Relaxed structures: Pm-3m MgAg(110) on Pnma LaLuO3(100)

3 cells of MgAg(110) on 1 of LaLuO3(100), with [1-11] along [001]; the film is strained by +3.1% and +1.5% in the plane and −1.5% along its normal. The learned potential PET-MAD placed the film on the substrate, for up to three pairs of terminations. DFT then relaxed up to 6 Å on each side of the interface, with the rest of the substrate held and the rest of the film rigid, and the same atoms of each slab alone.

The interface (15 Ag, 14 La, 14 Lu, 15 Mg and 42 O atoms), relaxed in r2SCAN+rVV10:
100
Lattice="5.7778 0 0 0 8.2952 0 0 0 44.8" pbc="T T F"
O 3.693 0.135 7.062
O 3.691 4.013 7.062
O 0.62 2.074 7.607
La 2.971 6.224 7.705
Lu 5.632 0.097 7.96
Lu 5.629 4.053 7.958
La 2.863 2.075 8.065
O 5.24 6.221 8.114
O 1.671 4.697 9.1
O 1.673 7.745 9.099
O 4.712 0.478 9.784
O 4.71 3.668 9.783
O 2.211 2.074 10.567
La 0.128 6.221 10.552
Lu 2.869 0.005 10.864
Lu 2.869 4.143 10.865
O 3.552 6.222 11.12
La 5.707 2.074 11.225
O 1.131 4.659 12.072
O 1.131 7.784 12.072
O 4.02 0.511 12.7
O 4.02 3.636 12.7
O 0.673 2.074 13.594
La 2.809 6.221 13.586
Lu 0 0 13.875
Lu 0 4.148 13.875
La 2.969 2.074 14.164
O 5.105 6.221 14.157
O 1.758 4.659 15.05
O 1.758 7.784 15.05
O 4.647 0.511 15.678
O 4.647 3.636 15.678
O 2.216 2.074 16.572
La 0.08 6.221 16.564
Lu 2.889 0 16.853
Lu 2.889 4.148 16.853
La 5.698 2.074 17.142
O 3.562 6.221 17.135
O 1.131 4.659 18.028
O 1.131 7.784 18.028
O 4.02 0.511 18.656
O 4.02 3.636 18.656
O 0.673 2.074 19.55
La 2.809 6.221 19.542
Lu 0 0 19.831
Lu 0 4.148 19.831
La 2.969 2.074 20.12
O 5.105 6.221 20.113
O 1.758 4.659 21.006
O 1.758 7.784 21.006
O 4.618 0.508 21.596
O 4.622 3.655 21.596
La 0.08 6.212 22.523
O 2.274 2.079 22.649
Lu 2.914 4.182 22.823
Lu 2.895 8.263 22.793
La 5.681 2.087 23.063
O 3.579 6.226 23.127
O 1.165 4.704 24.023
O 1.129 7.767 23.989
O 4.184 3.677 24.531
O 4.088 0.425 24.551
O 0.565 2.075 25.369
La 2.85 6.264 25.593
La 2.857 2.047 25.75
Lu 0.115 4.158 25.82
Lu 0.038 8.278 25.767
O 5.183 6.217 26.268
O 2.151 4.258 26.644
O 1.921 8.219 26.723
Mg 5.108 6.305 28.416
Mg 2.87 3.799 28.486
Mg 1.412 0.68 28.553
Ag 4.334 0.914 28.654
Ag 5.704 3.411 28.795
Ag 2.251 6.398 29.057
Ag 2.175 2.231 30.752
Ag 4.017 4.919 30.884
Ag 0.335 7.713 30.851
Mg 1.101 4.902 30.984
Mg 3.254 7.827 31.023
Mg 5.062 2.141 31.086
Mg 1.216 0.805 33.273
Ag 4.104 0.805 33.273
Ag 0.253 3.57 33.273
Mg 3.141 3.57 33.273
Ag 2.178 6.335 33.273
Mg 5.067 6.335 33.273
Mg 5.067 2.188 35.503
Mg 1.215 4.953 35.503
Mg 3.141 7.718 35.503
Ag 2.178 2.187 35.565
Ag 4.104 4.952 35.565
Ag 0.252 7.717 35.565
Ag 4.104 0.807 37.676
Ag 0.252 3.572 37.676
Ag 2.178 6.337 37.676
Mg 1.213 0.807 37.858
Mg 3.139 3.572 37.858
Mg 5.065 6.337 37.858

The strained slab of Pm-3m MgAg(110) alone (15 Ag and 15 Mg atoms), relaxed in r2SCAN+rVV10:
30
Lattice="5.7778 0 0 0 8.2952 0 0 0 22.4" pbc="T T F"
Mg 1.223 0.818 6.506
Mg 3.145 3.584 6.506
Mg 5.075 6.348 6.507
Ag 4.112 0.82 6.712
Ag 0.255 3.58 6.711
Ag 2.186 6.35 6.711
Ag 2.187 2.199 8.862
Mg 5.075 2.2 8.91
Mg 1.222 4.965 8.907
Ag 4.112 4.964 8.862
Ag 0.259 7.731 8.862
Mg 3.149 7.729 8.909
Mg 1.222 0.818 11.204
Ag 4.111 0.818 11.204
Ag 0.259 3.583 11.204
Mg 3.148 3.583 11.204
Ag 2.185 6.348 11.204
Mg 5.074 6.348 11.204
Mg 5.074 2.201 13.434
Mg 1.222 4.966 13.434
Mg 3.148 7.731 13.434
Ag 2.185 2.2 13.496
Ag 4.111 4.965 13.496
Ag 0.259 7.73 13.496
Ag 4.111 0.82 15.607
Ag 0.259 3.585 15.607
Ag 2.185 6.35 15.607
Mg 1.22 0.82 15.789
Mg 3.146 3.585 15.789
Mg 5.072 6.35 15.789
